Relaxed structures: Hg0.375Zn0.625S0.25Te0.75/MgS on Zn0.5625Cd0.4375Se(110)

Each layer is strained to the substrate's lattice, and an alloy is one quasirandom cell.

Bulk Hg0.375Zn0.625S0.25Te0.75, strained in its (110) plane (6 Hg, 4 S, 12 Te and 10 Zn atoms), relaxed in r2SCAN+rVV10:
32
Lattice="8.276 0 0 0 11.704 0 0 0 8.9146" pbc="T T T"
Hg 4.27 0.108 1.105
Hg 8.154 0.117 1.114
Te 6.128 4.23 1.13
Te 2.156 4.4 1.097
Hg 8.186 6.045 1.141
Zn 4.235 5.935 1.185
Te 6.244 9.866 1.162
Te 2.038 10.072 1.348
Te 8.217 1.693 3.361
Zn 2.092 3.067 3.351
Te 4.18 7.24 3.426
Te 4.178 1.542 3.494
Zn 1.87 8.524 3.464
Zn 6.168 3.216 3.617
S 8.18 7.294 3.567
Zn 6.342 8.74 3.562
S 6.228 10.247 5.338
Hg 0.112 0.029 5.521
Te 2 4.461 5.547
Zn 4.275 5.701 5.534
Zn 4.317 11.546 5.476
S 6.263 4.499 5.571
Zn 8.14 6.008 5.569
Te 2.213 10.023 5.564
Hg 6.21 8.868 7.431
Zn 6.172 3.185 7.54
Te 4.192 1.464 7.588
S 8.114 7.123 7.611
Zn 2.11 3.039 7.741
Te 8.231 1.635 7.75
Te 4.166 7.049 7.762
Hg 1.865 8.591 7.965

A superlattice of the two layers (12 Hg, 32 Mg, 40 S, 24 Te and 20 Zn atoms), relaxed in r2SCAN:
128
Lattice="8.276 0 0 0 11.704 0 0 0 33.336" pbc="T T T"
Hg 8.263 0.163 0.974
Zn 4.164 6.137 1.03
Hg 4.161 0.156 1.211
Te 6.095 4.431 1.229
Te 2.17 4.476 1.179
Te 6.233 10.012 1.246
Hg 8.245 6.153 1.328
Te 2.043 10.029 1.264
Te 8.213 1.786 3.238
Zn 2.093 3.166 3.44
Te 4.164 7.327 3.398
Te 4.182 1.644 3.548
Zn 1.88 8.64 3.506
Zn 6.171 3.34 3.627
Zn 6.295 8.866 3.618
S 8.166 7.437 3.661
Hg 0.046 0.167 5.433
S 6.193 10.335 5.426
Zn 4.279 5.798 5.521
Zn 4.292 11.649 5.534
Te 1.996 4.56 5.613
S 6.263 4.579 5.608
Zn 8.13 6.097 5.629
Te 2.167 10.167 5.58
Hg 6.222 8.959 7.533
Te 4.189 1.564 7.643
Zn 6.173 3.282 7.596
Te 8.225 1.714 7.734
S 8.124 7.213 7.669
Zn 2.101 3.121 7.798
Te 4.165 7.138 7.765
Hg 1.877 8.696 7.954
Hg 8.177 0.209 10.023
Hg 4.265 0.184 10.062
Te 6.122 4.318 10.099
Te 2.16 4.462 10.082
Zn 4.226 6.018 10.1
Hg 8.197 6.106 10.107
Te 6.255 9.965 10.172
Te 2.037 10.14 10.28
Te 8.218 1.767 12.3
Zn 2.1 3.132 12.355
Te 4.178 7.318 12.352
Zn 1.868 8.591 12.407
Te 4.19 1.611 12.457
S 8.178 7.367 12.543
Zn 6.174 3.289 12.596
Zn 6.342 8.816 12.576
S 6.221 10.289 14.385
Hg 0.05 0.179 14.516
Zn 4.281 5.789 14.452
Zn 8.137 6.067 14.524
Te 2.184 10.175 14.454
Zn 4.341 11.654 14.477
Te 2.007 4.522 14.553
S 6.264 4.555 14.567
Te 4.204 1.523 16.595
Zn 6.179 3.27 16.599
S 8.15 7.174 16.598
Hg 6.228 8.989 16.563
Te 4.205 7.127 16.683
Te 8.215 1.639 16.83
Zn 2.098 3.074 16.758
Hg 1.927 8.687 16.775
Mg 8.269 5.777 18.623
S 2.055 4.349 18.747
S 6.237 4.345 18.714
S 6.224 10.235 18.836
Mg 4.147 11.562 18.83
Mg 4.155 5.613 18.944
S 2.061 10.231 18.866
Mg 0.002 11.553 18.934
Mg 6.225 2.79 20.649
S 0.008 7.236 20.627
S 4.139 1.426 20.718
Mg 2.061 2.802 20.679
Mg 2.066 8.633 20.719
Mg 6.218 8.62 20.687
S 0.008 1.422 20.798
S 4.14 7.251 20.759
S 2.074 4.333 22.619
S 6.206 4.326 22.596
Mg 0.001 5.726 22.587
S 6.209 10.166 22.626
Mg 4.142 11.58 22.643
Mg 4.141 5.724 22.687
S 2.074 10.17 22.655
Mg 0.003 11.564 22.691
Mg 6.209 2.811 24.55
S 0 7.244 24.54
S 0 1.41 24.594
S 4.141 1.405 24.574
Mg 2.07 2.808 24.558
S 4.141 7.253 24.607
Mg 2.07 8.647 24.584
Mg 6.209 8.65 24.567
S 2.071 4.333 26.496
S 6.207 4.331 26.496
Mg 0 5.734 26.494
Mg 4.14 5.73 26.54
S 2.069 10.18 26.512
S 6.208 10.18 26.5
Mg 0 11.581 26.513
Mg 4.139 11.585 26.513
S 0 1.404 28.432
Mg 2.068 2.802 28.425
Mg 6.209 2.804 28.432
S 8.275 7.257 28.439
Mg 2.067 8.659 28.445
Mg 6.209 8.662 28.437
S 4.139 1.405 28.45
S 4.14 7.263 28.475
S 2.073 4.353 30.343
S 6.203 4.348 30.363
Mg 0 5.723 30.389
Mg 4.139 5.715 30.397
S 2.076 10.196 30.377
S 6.201 10.198 30.374
Mg 0.002 11.571 30.364
Mg 4.137 11.59 30.403
S 0.003 1.533 32.158
Mg 2.063 8.604 32.242
Mg 6.214 8.591 32.226
S 4.133 1.466 32.286
Mg 2.083 2.825 32.256
Mg 6.191 2.809 32.272
S 0.002 7.298 32.265
S 4.139 7.262 32.32
